Relaxed structures from a DFT study of Cl at the coincidence interface of Ir(111) with N-terminated wurtzite AlN(000-1)

They can include metastable forms and reference structures, such as a clean host or a free molecule. Learned potentials proposed many of the starting structures, and made any amorphous part.

A periodic cell (Al36ClIr69N36), relaxed in r2SCAN with the first 30 atoms held:
142
Lattice="8.1561 4.7089 0 -8.1561 4.7089 0 0 0 23.4527" pbc="T T T"
N -0.908 1.564 20.079
N -3.626 3.134 20.088
N 1.811 3.134 20.088
N -3.626 6.273 20.079
N 1.811 6.273 20.079
N -0.908 7.843 20.088
N -6.345 4.703 20.174
N -0.908 4.703 20.174
N 4.53 4.703 20.174
Al -2.703 1.592 20.73
Al 2.735 1.592 20.73
Al 0.014 3.104 20.73
Al -2.753 4.704 20.73
Al 2.684 4.704 20.73
Al 8.121 4.704 20.73
Al 0.016 6.301 20.73
Al -2.704 7.813 20.73
Al 2.733 7.813 20.73
Ir -2.273 2.333 23.183
Ir 3.165 2.333 23.183
Ir 0.44 2.362 23.183
Ir -6.345 4.703 23.171
Ir -3.609 4.707 23.183
Ir -0.908 4.703 23.171
Ir 1.828 4.707 23.183
Ir 4.53 4.703 23.171
Ir 7.265 4.707 23.183
Ir 0.446 7.042 23.183
Ir -2.278 7.071 23.183
Ir 3.159 7.071 23.183
Ir -0.925 1.564 1.938
Ir 1.805 1.555 1.93
Ir -5.014 3.906 1.925
Ir -2.289 3.93 1.923
Ir 0.423 3.91 1.923
Ir 3.149 3.928 1.927
Ir 5.858 3.909 1.925
Ir -3.65 6.27 1.939
Ir -0.918 6.265 1.925
Ir 1.79 6.269 1.936
Ir 4.524 6.263 1.923
Ir 0.433 8.64 1.925
Ir -3.657 3.133 4.13
Ir -0.951 3.129 4.136
Ir 1.776 3.128 4.117
Ir 4.485 3.137 4.149
Ir -5.02 5.471 4.146
Ir -2.286 5.492 4.141
Ir 0.421 5.47 4.146
Ir 3.138 5.499 4.125
Ir 5.86 5.474 4.134
Ir -0.938 7.838 4.113
Ir 0.418 0.775 4.163
Ir 1.763 7.845 4.15
Ir -2.308 2.345 6.349
Ir 3.117 2.333 6.347
Ir -3.668 4.688 6.345
Ir -0.952 4.694 6.345
Ir -2.322 7.043 6.348
Ir 3.126 7.036 6.341
Ir 0.405 2.346 6.362
Ir -6.395 4.68 6.361
Ir 1.757 4.705 6.355
Ir 4.469 4.703 6.352
Ir 7.187 4.693 6.359
Ir 0.401 7.048 6.358
Ir 1.701 1.503 8.545
Ir 3.108 3.863 8.493
Ir 5.8 3.939 8.527
Ir -3.678 6.213 8.544
Ir -0.95 1.557 8.612
Ir -2.329 3.846 8.592
Ir -5.007 3.908 8.559
Ir 0.39 3.945 8.561
Ir -1.013 6.293 8.598
Ir 1.741 6.279 8.622
Ir 4.454 6.275 8.579
Ir 0.396 8.578 8.592
Ir -0.673 3.128 10.733
Cl 2.926 3.186 10.705
Ir -2.404 5.265 10.728
Ir -5.106 5.549 10.706
Ir 5.753 5.702 10.737
Ir 0.239 0.493 10.774
Ir 3.097 5.524 10.756
Ir 0.257 5.78 10.774
Ir -1.658 7.78 10.778
Ir 2.105 7.855 10.75
N -2.608 1.564 12.74
N 0.046 3.15 12.718
N -2.628 4.737 12.729
N -2.538 7.847 12.733
N 0.119 0.07 12.815
N -5.408 3.163 12.759
N 2.857 4.811 12.792
N -5.311 6.223 12.754
N 0.118 6.246 12.814
Al -3.564 3.147 13.191
Al 1.904 3.16 13.172
Al -0.821 1.597 13.325
Al -6.249 4.732 13.328
Al -0.827 4.709 13.296
Al 4.664 4.698 13.258
Al -3.511 6.307 13.264
Al 1.91 6.297 13.345
Al -0.752 7.872 13.308
N -3.565 3.145 15.126
N 1.877 3.149 15.112
N -0.842 1.583 15.211
N -6.273 4.721 15.213
N -0.846 4.711 15.188
N 4.617 4.7 15.165
N -3.546 6.298 15.173
N 1.881 6.29 15.23
N -0.811 7.858 15.202
Al -2.668 1.575 15.739
Al 0.071 3.154 15.747
Al -2.66 4.71 15.736
Al 2.797 4.704 15.727
Al -5.37 6.297 15.732
Al -5.368 3.155 15.761
Al -8.081 4.722 15.774
Al 0.062 6.275 15.769
Al -2.638 7.857 15.752
N -2.694 1.568 17.637
N 0.04 3.15 17.643
N -2.68 4.706 17.636
N 2.767 4.702 17.633
N -5.404 6.284 17.634
N -2.68 7.857 17.646
N -5.399 3.151 17.653
N -8.11 4.712 17.661
N 0.029 6.27 17.657
Al -0.876 1.574 18.198
Al -3.592 3.14 18.211
Al 1.849 3.142 18.209
Al -6.306 4.716 18.235
Al -0.876 4.707 18.236
Al 4.565 4.708 18.233
Al -3.591 6.281 18.197
Al 1.849 6.275 18.195
Al -0.871 7.849 18.211

A periodic cell (Al36Ir69N36), relaxed in r2SCAN with the first 30 atoms held:
141
Lattice="8.1561 4.7089 0 -8.1561 4.7089 0 0 0 23.4527" pbc="T T T"
N -0.908 1.564 20.079
N -3.626 3.134 20.088
N 1.811 3.134 20.088
N -3.626 6.273 20.079
N 1.811 6.273 20.079
N -0.908 7.843 20.088
N -6.345 4.703 20.174
N -0.908 4.703 20.174
N 4.53 4.703 20.174
Al -2.703 1.592 20.73
Al 2.735 1.592 20.73
Al 0.014 3.104 20.73
Al -2.753 4.704 20.73
Al 2.684 4.704 20.73
Al 8.121 4.704 20.73
Al 0.016 6.301 20.73
Al -2.704 7.813 20.73
Al 2.733 7.813 20.73
Ir -2.273 2.333 23.183
Ir 3.165 2.333 23.183
Ir 0.44 2.362 23.183
Ir -6.345 4.703 23.171
Ir -3.609 4.707 23.183
Ir -0.908 4.703 23.171
Ir 1.828 4.707 23.183
Ir 4.53 4.703 23.171
Ir 7.265 4.707 23.183
Ir 0.446 7.042 23.183
Ir -2.278 7.071 23.183
Ir 3.159 7.071 23.183
Ir -0.925 1.567 1.947
Ir 1.804 1.56 1.934
Ir -5.015 3.915 1.93
Ir -2.289 3.933 1.93
Ir 0.422 3.912 1.927
Ir 3.149 3.931 1.93
Ir 5.858 3.912 1.929
Ir -3.647 6.275 1.943
Ir -0.918 6.269 1.931
Ir 1.788 6.275 1.94
Ir 4.523 6.269 1.928
Ir 0.431 8.645 1.931
Ir -3.659 3.143 4.137
Ir -0.954 3.139 4.146
Ir 1.775 3.136 4.128
Ir -5.021 5.478 4.15
Ir 3.137 5.508 4.13
Ir 5.854 5.479 4.15
Ir -0.94 7.846 4.121
Ir 0.418 0.787 4.174
Ir 4.479 3.141 4.159
Ir -2.289 5.501 4.153
Ir 0.422 5.473 4.16
Ir 1.762 7.855 4.158
Ir 4.469 4.711 6.349
Ir 3.129 7.052 6.347
Ir -2.307 2.36 6.358
Ir 0.408 2.361 6.377
Ir 3.115 2.357 6.378
Ir -6.391 4.705 6.379
Ir -3.673 4.711 6.367
Ir -0.954 4.707 6.366
Ir 1.759 4.711 6.361
Ir 7.188 4.708 6.37
Ir -2.325 7.055 6.357
Ir 0.398 7.063 6.359
Ir 5.791 3.958 8.538
Ir -0.945 1.57 8.617
Ir 1.734 1.584 8.618
Ir -5.004 3.931 8.568
Ir -2.325 3.866 8.593
Ir 3.106 3.915 8.574
Ir 0.417 3.962 8.604
Ir -3.713 6.288 8.61
Ir -1.024 6.317 8.607
Ir 1.751 6.285 8.612
Ir 4.44 6.287 8.583
Ir 0.402 8.606 8.57
Ir -0.7 3.118 10.731
Ir -2.411 5.277 10.732
Ir 3.062 5.346 10.696
Ir -5.126 5.598 10.708
Ir 5.736 5.671 10.729
Ir 2.076 7.85 10.733
Ir 0.239 0.481 10.767
Ir 0.276 5.782 10.761
Ir -1.696 7.772 10.785
N -2.628 1.531 12.732
N 0.019 3.126 12.713
N -2.644 4.721 12.727
N 2.85 4.698 12.656
N -5.314 6.251 12.66
N -2.526 7.822 12.743
N 2.753 7.827 12.728
N -8.032 4.762 12.811
N 0.125 6.215 12.806
Al 1.876 3.124 13.127
Al -3.562 3.123 13.18
Al 4.653 4.654 13.225
Al -3.518 6.3 13.244
Al -0.837 1.568 13.315
Al -6.238 4.716 13.287
Al -0.84 4.69 13.287
Al 1.923 6.234 13.296
Al -0.737 7.848 13.298
N -3.565 3.126 15.113
N 1.871 3.127 15.081
N 4.602 4.679 15.137
N -0.849 1.562 15.202
N -6.262 4.707 15.177
N -0.851 4.696 15.18
N -3.557 6.283 15.153
N 1.894 6.254 15.186
N -0.805 7.838 15.193
Al -2.675 1.553 15.726
Al -5.368 3.131 15.736
Al 0.065 3.135 15.733
Al -2.666 4.696 15.725
Al 2.793 4.674 15.722
Al -5.374 6.283 15.723
Al -2.639 7.841 15.733
Al -8.076 4.707 15.757
Al 0.069 6.254 15.751
N -5.403 3.138 17.634
N 0.038 3.139 17.633
N -8.107 4.703 17.649
N -2.682 4.697 17.628
N 2.764 4.688 17.625
N -5.406 6.273 17.625
N 0.034 6.259 17.644
N 5.459 6.264 17.628
N -2.68 7.847 17.633
Al -0.877 1.564 18.192
Al -3.595 3.13 18.205
Al 1.845 3.131 18.208
Al -6.306 4.705 18.232
Al -0.877 4.699 18.229
Al 4.564 4.697 18.231
Al -3.592 6.273 18.194
Al 1.849 6.265 18.194
Al -0.869 7.839 18.204

A periodic cell (Al36ClIr69N36), relaxed in r2SCAN with the first 30 atoms held:
142
Lattice="8.1561 4.7089 0 -8.1561 4.7089 0 0 0 23.4527" pbc="T T T"
N -0.908 1.564 20.079
N -3.626 3.134 20.088
N 1.811 3.134 20.088
N -3.626 6.273 20.079
N 1.811 6.273 20.079
N -0.908 7.843 20.088
N -6.345 4.703 20.174
N -0.908 4.703 20.174
N 4.53 4.703 20.174
Al -2.703 1.592 20.73
Al 2.735 1.592 20.73
Al 0.014 3.104 20.73
Al -2.753 4.704 20.73
Al 2.684 4.704 20.73
Al 8.121 4.704 20.73
Al 0.016 6.301 20.73
Al -2.704 7.813 20.73
Al 2.733 7.813 20.73
Ir -2.273 2.333 23.183
Ir 3.165 2.333 23.183
Ir 0.44 2.362 23.183
Ir -6.345 4.703 23.171
Ir -3.609 4.707 23.183
Ir -0.908 4.703 23.171
Ir 1.828 4.707 23.183
Ir 4.53 4.703 23.171
Ir 7.265 4.707 23.183
Ir 0.446 7.042 23.183
Ir -2.278 7.071 23.183
Ir 3.159 7.071 23.183
Ir -0.9 1.584 1.94
Ir 1.828 1.576 1.927
Ir -4.992 3.926 1.922
Ir -2.265 3.948 1.925
Ir 0.445 3.926 1.929
Ir 3.176 3.946 1.925
Ir 5.886 3.929 1.925
Ir -3.62 6.292 1.935
Ir -0.889 6.281 1.926
Ir 1.818 6.287 1.939
Ir 4.549 6.285 1.923
Ir 0.457 8.658 1.924
Ir 0.476 0.819 4.149
Ir -3.611 3.161 4.13
Ir -0.904 3.174 4.146
Ir 1.823 3.168 4.117
Ir 4.53 3.171 4.146
Ir -4.96 5.511 4.125
Ir -2.242 5.531 4.15
Ir 3.187 5.53 4.136
Ir 5.901 5.504 4.141
Ir -0.895 7.872 4.113
Ir 1.813 7.878 4.134
Ir 0.467 5.521 4.163
Ir -2.259 2.395 6.346
Ir 0.466 2.406 6.346
Ir 4.544 4.748 6.345
Ir -3.622 4.756 6.34
Ir 7.263 4.762 6.349
Ir 3.189 7.098 6.349
Ir 3.199 2.398 6.355
Ir 1.833 4.748 6.361
Ir -6.313 4.758 6.352
Ir -0.902 4.76 6.362
Ir -2.25 7.109 6.357
Ir 0.474 7.12 6.359
Ir -0.93 1.642 8.544
Ir 1.795 1.65 8.493
Ir 0.455 4.049 8.545
Ir 0.516 8.697 8.527
Ir -2.264 3.945 8.559
Ir -4.945 3.99 8.579
Ir 3.226 3.96 8.562
Ir 5.961 4.006 8.599
Ir -3.582 6.335 8.623
Ir -0.92 6.35 8.591
Ir 1.828 6.319 8.611
Ir 4.501 6.366 8.591
Cl 1.298 2.143 10.705
Ir -0.796 3.209 10.706
Ir 3.048 5.291 10.732
Ir 5.764 5.721 10.728
Ir 2.064 7.857 10.736
Ir 4.88 3.158 10.773
Ir -2.402 5.228 10.75
Ir -4.915 5.537 10.757
Ir 0.312 5.816 10.773
Ir -0.584 8.53 10.78
N 2.708 4.657 12.718
N 5.42 6.18 12.729
N 2.663 7.749 12.739
N -0.088 9.257 12.734
N -0.107 3.051 12.754
N -2.708 4.665 12.76
N -5.413 6.101 12.792
N 0.006 6.134 12.814
N -2.801 7.756 12.814
Al 1.789 3.042 13.171
Al -3.645 3.076 13.191
Al -0.934 1.451 13.264
Al -6.415 4.592 13.259
Al -0.929 4.609 13.328
Al 4.495 4.634 13.295
Al -3.653 6.178 13.346
Al 1.798 6.184 13.324
Al -0.959 7.696 13.308
N -3.647 3.077 15.126
N 1.792 3.071 15.111
N -0.925 1.484 15.173
N -6.391 4.632 15.165
N -0.928 4.634 15.213
N 4.507 4.648 15.188
N -3.645 6.206 15.23
N 1.796 6.209 15.211
N -0.942 7.754 15.201
Al -0.014 3.064 15.732
Al 2.699 4.633 15.747
Al -5.477 6.206 15.727
Al 5.413 6.22 15.736
Al 2.702 7.794 15.739
Al -2.736 4.634 15.761
Al -0.022 6.2 15.773
Al -2.749 7.789 15.769
Al -0.029 9.336 15.752
N -0.009 3.099 17.634
N 2.712 4.66 17.642
N -5.465 6.232 17.632
N 5.418 6.238 17.637
N 2.708 7.819 17.637
N -0.009 9.372 17.646
N -2.725 4.662 17.653
N -0.017 6.229 17.661
N -2.737 7.819 17.657
Al -0.918 1.531 18.197
Al -3.637 3.102 18.211
Al 1.8 3.098 18.209
Al -6.358 4.672 18.233
Al -0.916 4.664 18.235
Al 4.518 4.675 18.236
Al -3.643 6.24 18.195
Al 1.804 6.241 18.197
Al -0.921 7.809 18.211

A periodic cell (Al36Ir69N36), relaxed in r2SCAN with the first 30 atoms held:
141
Lattice="8.1561 4.7089 0 -8.1561 4.7089 0 0 0 23.4527" pbc="T T T"
N -0.908 1.564 20.079
N -3.626 3.134 20.088
N 1.811 3.134 20.088
N -3.626 6.273 20.079
N 1.811 6.273 20.079
N -0.908 7.843 20.088
N -6.345 4.703 20.174
N -0.908 4.703 20.174
N 4.53 4.703 20.174
Al -2.703 1.592 20.73
Al 2.735 1.592 20.73
Al 0.014 3.104 20.73
Al -2.753 4.704 20.73
Al 2.684 4.704 20.73
Al 8.121 4.704 20.73
Al 0.016 6.301 20.73
Al -2.704 7.813 20.73
Al 2.733 7.813 20.73
Ir -2.273 2.333 23.183
Ir 3.165 2.333 23.183
Ir 0.44 2.362 23.183
Ir -6.345 4.703 23.171
Ir -3.609 4.707 23.183
Ir -0.908 4.703 23.171
Ir 1.828 4.707 23.183
Ir 4.53 4.703 23.171
Ir 7.265 4.707 23.183
Ir 0.446 7.042 23.183
Ir -2.278 7.071 23.183
Ir 3.159 7.071 23.183
Ir -0.897 1.58 1.944
Ir 1.831 1.575 1.931
Ir -4.987 3.925 1.928
Ir -2.257 3.944 1.931
Ir 0.45 3.925 1.933
Ir 3.178 3.945 1.929
Ir 5.89 3.928 1.93
Ir -3.614 6.29 1.94
Ir -0.884 6.28 1.931
Ir 1.821 6.286 1.947
Ir 4.551 6.282 1.93
Ir 0.46 8.656 1.929
Ir -3.601 3.156 4.137
Ir 1.831 3.164 4.129
Ir -4.951 5.509 4.129
Ir 3.197 5.527 4.146
Ir -0.888 7.869 4.122
Ir 0.482 0.821 4.159
Ir -0.898 3.172 4.15
Ir 4.532 3.169 4.16
Ir -2.234 5.527 4.157
Ir 0.476 5.514 4.174
Ir 5.911 5.502 4.153
Ir 1.82 7.881 4.15
Ir -3.61 4.745 6.346
Ir -6.307 4.753 6.349
Ir -2.238 2.387 6.368
Ir 0.487 2.395 6.377
Ir 3.204 2.392 6.362
Ir -0.882 4.744 6.38
Ir 1.844 4.737 6.377
Ir 4.556 4.743 6.366
Ir 7.275 4.757 6.359
Ir -2.235 7.103 6.359
Ir 0.486 7.11 6.371
Ir 3.202 7.088 6.359
Ir 0.535 8.695 8.538
Ir -0.85 1.635 8.609
Ir 1.841 1.623 8.574
Ir -2.247 3.93 8.568
Ir 3.225 3.929 8.605
Ir -4.929 3.993 8.583
Ir 0.507 3.978 8.617
Ir 5.986 4 8.607
Ir -3.584 6.322 8.612
Ir -0.9 6.329 8.571
Ir 1.836 6.306 8.616
Ir 4.515 6.351 8.593
Ir -0.742 3.201 10.709
Ir -2.392 5.255 10.733
Ir 3.054 5.316 10.731
Ir -5.052 5.656 10.696
Ir 5.779 5.72 10.731
Ir 2.045 7.886 10.728
Ir 4.873 3.14 10.761
Ir 0.302 5.821 10.767
Ir -0.576 8.558 10.785
N -0.081 3.038 12.66
N -2.75 4.682 12.729
N 2.702 4.691 12.714
N -5.508 6.163 12.655
N 5.414 6.201 12.727
N 2.643 7.782 12.731
N -0.116 9.256 12.742
N -0.012 6.137 12.811
N -2.833 7.765 12.806
Al 1.771 3.084 13.127
Al -0.938 1.458 13.244
Al -3.667 3.085 13.18
Al -6.449 4.623 13.224
Al -0.95 4.606 13.287
Al 4.485 4.653 13.287
Al -3.715 6.197 13.296
Al 1.78 6.212 13.315
Al -0.988 7.693 13.298
N -3.663 3.085 15.113
N 1.776 3.086 15.081
N -6.401 4.654 15.136
N -0.934 1.5 15.153
N -0.946 4.631 15.177
N 4.495 4.66 15.18
N -3.684 6.212 15.186
N 1.78 6.225 15.202
N -0.962 7.757 15.193
Al -0.024 3.073 15.723
Al -2.757 4.645 15.736
Al 2.686 4.646 15.733
Al -5.501 6.223 15.721
Al 5.403 6.231 15.725
Al 2.686 7.811 15.726
Al -0.043 9.344 15.733
Al -0.039 6.202 15.757
Al -2.772 7.792 15.751
N -0.017 3.106 17.625
N -2.734 4.671 17.634
N 2.703 4.667 17.633
N -5.475 6.24 17.625
N -0.027 6.231 17.649
N 5.412 6.244 17.628
N -2.75 7.82 17.644
N 2.698 7.828 17.628
N -0.017 9.376 17.633
Al -0.924 1.535 18.194
Al -3.645 3.109 18.205
Al 1.792 3.107 18.208
Al -6.367 4.678 18.231
Al -0.926 4.669 18.231
Al 4.51 4.68 18.229
Al -3.652 6.244 18.194
Al 1.796 6.247 18.192
Al -0.93 7.811 18.204

A periodic cell (Al36ClIr68N36), relaxed in r2SCAN with the first 30 atoms held:
141
Lattice="8.1561 4.7089 0 -8.1561 4.7089 0 0 0 23.4527" pbc="T T T"
N -0.908 1.564 20.079
N -3.626 3.134 20.088
N 1.811 3.134 20.088
N -3.626 6.273 20.079
N 1.811 6.273 20.079
N -0.908 7.843 20.088
N -6.345 4.703 20.174
N -0.908 4.703 20.174
N 4.53 4.703 20.174
Al -2.703 1.592 20.73
Al 2.735 1.592 20.73
Al 0.014 3.104 20.73
Al -2.753 4.704 20.73
Al 2.684 4.704 20.73
Al 8.121 4.704 20.73
Al 0.016 6.301 20.73
Al -2.704 7.813 20.73
Al 2.733 7.813 20.73
Ir -2.273 2.333 23.183
Ir 3.165 2.333 23.183
Ir 0.44 2.362 23.183
Ir -6.345 4.703 23.171
Ir -3.609 4.707 23.183
Ir -0.908 4.703 23.171
Ir 1.828 4.707 23.183
Ir 4.53 4.703 23.171
Ir 7.265 4.707 23.183
Ir 0.446 7.042 23.183
Ir -2.278 7.071 23.183
Ir 3.159 7.071 23.183
Ir -0.917 1.563 1.942
Ir 1.81 1.557 1.929
Ir -5.009 3.911 1.926
Ir -2.278 3.93 1.928
Ir 0.43 3.911 1.926
Ir 3.157 3.931 1.927
Ir 5.87 3.911 1.925
Ir -3.638 6.272 1.94
Ir -0.906 6.266 1.926
Ir 1.8 6.271 1.94
Ir 4.53 6.266 1.931
Ir 0.439 8.638 1.927
Ir 0.446 0.791 4.149
Ir -3.645 3.133 4.12
Ir 1.794 3.132 4.12
Ir -2.278 5.5 4.136
Ir 0.435 5.474 4.146
Ir 5.872 5.473 4.146
Ir -0.925 7.848 4.13
Ir 1.78 7.849 4.149
Ir -0.94 3.14 4.152
Ir 4.497 3.141 4.15
Ir -4.998 5.471 4.156
Ir 3.16 5.495 4.155
Ir 7.221 4.697 6.349
Ir -2.289 7.047 6.345
Ir 0.421 2.346 6.369
Ir -2.291 2.357 6.359
Ir 3.14 2.356 6.353
Ir -6.373 4.697 6.361
Ir -3.658 4.702 6.354
Ir -0.938 4.708 6.362
Ir 1.783 4.705 6.359
Ir 4.507 4.701 6.361
Ir 0.43 7.049 6.354
Ir 3.152 7.055 6.356
Ir -0.967 1.536 8.586
Ir 1.754 1.551 8.579
Ir -4.996 3.93 8.589
Ir -2.316 3.906 8.563
Ir 0.411 3.878 8.551
Ir 3.139 3.897 8.578
Ir 5.891 3.912 8.563
Ir -3.678 6.276 8.596
Ir -0.981 6.276 8.595
Ir 1.813 6.275 8.605
Ir 4.496 6.281 8.594
Ir 0.415 8.582 8.578
Ir 0.324 0.548 10.701
Ir 4.778 3.147 10.717
Ir -2.415 5.342 10.692
Ir 3.05 5.285 10.725
Ir 5.766 5.611 10.704
Ir -5.13 5.718 10.729
Ir 0.337 5.805 10.747
Ir 2.005 7.846 10.725
Cl 0.241 3.423 10.819
N 0.038 0.04 12.712
N -2.636 1.54 12.663
N -2.633 4.725 12.66
N 2.777 4.748 12.732
N -5.373 6.245 12.732
N -2.723 7.839 12.718
N 2.707 7.844 12.714
N 0.047 6.252 12.762
Al -3.587 3.133 13.136
N 0.061 3.139 13.132
Al -0.875 7.856 13.182
Al -0.864 1.577 13.33
Al 1.891 3.14 13.283
Al -6.318 4.711 13.275
Al -0.863 4.703 13.343
Al 4.574 4.715 13.275
Al -3.576 6.258 13.29
Al 1.846 6.276 13.314
N -3.592 3.136 15.088
N -0.879 7.85 15.118
N -0.899 1.533 15.225
N 1.913 3.138 15.2
N -6.318 4.709 15.172
N -0.901 4.742 15.227
N 4.567 4.713 15.166
N -3.588 6.266 15.179
N 1.842 6.274 15.2
Al -2.702 1.57 15.746
Al -5.401 3.144 15.728
Al 0.044 3.141 15.657
Al -2.685 7.851 15.733
Al -2.697 4.695 15.752
Al 2.768 4.708 15.766
Al -5.4 6.267 15.76
Al 0.016 6.291 15.753
Al 0.026 9.401 15.751
N -5.417 3.145 17.63
N 0.021 3.143 17.608
N -8.13 4.695 17.646
N -2.704 4.696 17.645
N 0.011 6.279 17.647
N 5.44 6.275 17.642
N -2.703 7.852 17.633
N 2.749 4.709 17.656
N -5.422 6.262 17.652
Al -0.887 1.574 18.18
Al -3.613 3.135 18.213
Al 1.823 3.135 18.195
Al -6.328 4.701 18.234
Al -0.887 4.697 18.213
Al 4.549 4.706 18.237
Al -3.608 6.273 18.199
Al 1.829 6.279 18.196
Al -0.893 7.845 18.212

A periodic cell (Al36ClIr69N36), relaxed in r2SCAN with the first 30 atoms held:
142
Lattice="8.1561 4.7089 0 -8.1561 4.7089 0 0 0 23.4527" pbc="T T T"
N -0.908 1.564 20.079
N -3.626 3.134 20.088
N 1.811 3.134 20.088
N -3.626 6.273 20.079
N 1.811 6.273 20.079
N -0.908 7.843 20.088
N -6.345 4.703 20.174
N -0.908 4.703 20.174
N 4.53 4.703 20.174
Al -2.703 1.592 20.73
Al 2.735 1.592 20.73
Al 0.014 3.104 20.73
Al -2.753 4.704 20.73
Al 2.684 4.704 20.73
Al 8.121 4.704 20.73
Al 0.016 6.301 20.73
Al -2.704 7.813 20.73
Al 2.733 7.813 20.73
Ir -2.273 2.333 23.183
Ir 3.165 2.333 23.183
Ir 0.44 2.362 23.183
Ir -6.345 4.703 23.171
Ir -3.609 4.707 23.183
Ir -0.908 4.703 23.171
Ir 1.828 4.707 23.183
Ir 4.53 4.703 23.171
Ir 7.265 4.707 23.183
Ir 0.446 7.042 23.183
Ir -2.278 7.071 23.183
Ir 3.159 7.071 23.183
Ir -0.906 1.567 1.935
Ir 1.821 1.558 1.925
Ir -4.998 3.909 1.924
Ir -2.272 3.933 1.924
Ir 0.439 3.91 1.925
Ir 3.167 3.932 1.925
Ir 5.877 3.912 1.925
Ir -3.632 6.274 1.935
Ir -0.899 6.267 1.925
Ir 1.81 6.269 1.935
Ir 4.542 6.268 1.925
Ir 0.449 8.64 1.925
Ir 0.46 0.786 4.142
Ir -3.627 3.134 4.121
Ir -0.925 3.139 4.144
Ir 1.81 3.135 4.115
Ir 4.519 3.142 4.142
Ir -4.98 5.474 4.143
Ir -2.257 5.499 4.144
Ir 0.452 5.478 4.141
Ir 3.181 5.502 4.143
Ir 5.891 5.474 4.144
Ir -0.908 7.843 4.12
Ir 1.796 7.85 4.144
Ir 0.447 2.349 6.342
Ir 3.173 2.347 6.341
Ir -6.345 4.695 6.35
Ir -0.918 4.708 6.349
Ir 1.811 4.711 6.341
Ir 4.537 4.71 6.349
Ir -2.271 2.35 6.353
Ir -3.625 4.702 6.352
Ir 7.25 4.705 6.352
Ir -2.269 7.061 6.353
Ir 0.45 7.058 6.352
Ir 3.171 7.063 6.353
Ir 1.778 1.524 8.492
Ir 3.223 3.913 8.492
Ir 0.43 3.971 8.49
Ir -0.91 1.565 8.618
Ir -4.952 3.94 8.579
Ir -2.269 3.881 8.581
Ir 5.925 3.946 8.582
Ir -3.623 6.273 8.618
Ir -0.949 6.295 8.583
Ir 1.812 6.279 8.618
Ir 4.496 6.295 8.58
Ir 0.453 8.584 8.583
Ir 0.267 0.472 10.734
Ir -0.641 3.148 10.744
Ir 4.883 3.131 10.733
Ir -2.429 5.234 10.738
Ir 3.042 5.251 10.745
Ir -5.132 5.711 10.745
Ir 0.276 5.801 10.734
Ir 5.747 5.755 10.737
Ir 2.112 7.833 10.737
Cl 1.81 3.134 10.803
N 0.006 0.022 12.749
N 5.407 3.128 12.747
N -2.708 4.734 12.74
N 5.455 6.247 12.739
N 0.017 6.253 12.748
N 2.684 7.839 12.74
N -0.08 3.136 12.81
N 2.757 4.771 12.811
N -5.401 6.204 12.809
Al -3.627 3.134 13.189
Al 1.811 3.134 13.237
Al -0.909 7.843 13.201
Al -0.918 1.562 13.323
Al -6.35 4.689 13.301
Al -0.919 4.714 13.3
Al 4.543 4.708 13.3
Al -3.619 6.266 13.323
Al 1.812 6.284 13.323
N -3.627 3.134 15.128
N -0.908 7.843 15.135
N -0.91 1.558 15.211
N 1.811 3.134 15.151
N -6.351 4.696 15.195
N -0.911 4.713 15.195
N 4.539 4.702 15.194
N -3.62 6.275 15.211
N 1.806 6.279 15.212
Al -0.002 3.142 15.745
Al 2.723 4.7 15.745
Al -5.446 6.27 15.745
Al -5.432 3.14 15.751
Al -2.719 4.695 15.751
Al -0.012 6.279 15.753
Al 5.427 6.276 15.751
Al -2.711 7.849 15.753
Al -0.002 9.401 15.753
N -5.435 3.142 17.646
N -0.001 3.143 17.642
N 5.439 3.142 17.648
N -2.715 4.696 17.646
N 2.725 4.699 17.642
N -5.447 6.269 17.643
N -0.01 6.272 17.648
N 5.427 6.272 17.646
N 0.004 9.406 17.648
Al -0.908 1.565 18.196
Al -3.626 3.134 18.213
Al 1.811 3.134 18.208
Al -6.345 4.703 18.234
Al -0.908 4.703 18.234
Al 4.53 4.704 18.234
Al -3.627 6.273 18.196
Al 1.811 6.273 18.195
Al -0.908 7.843 18.214
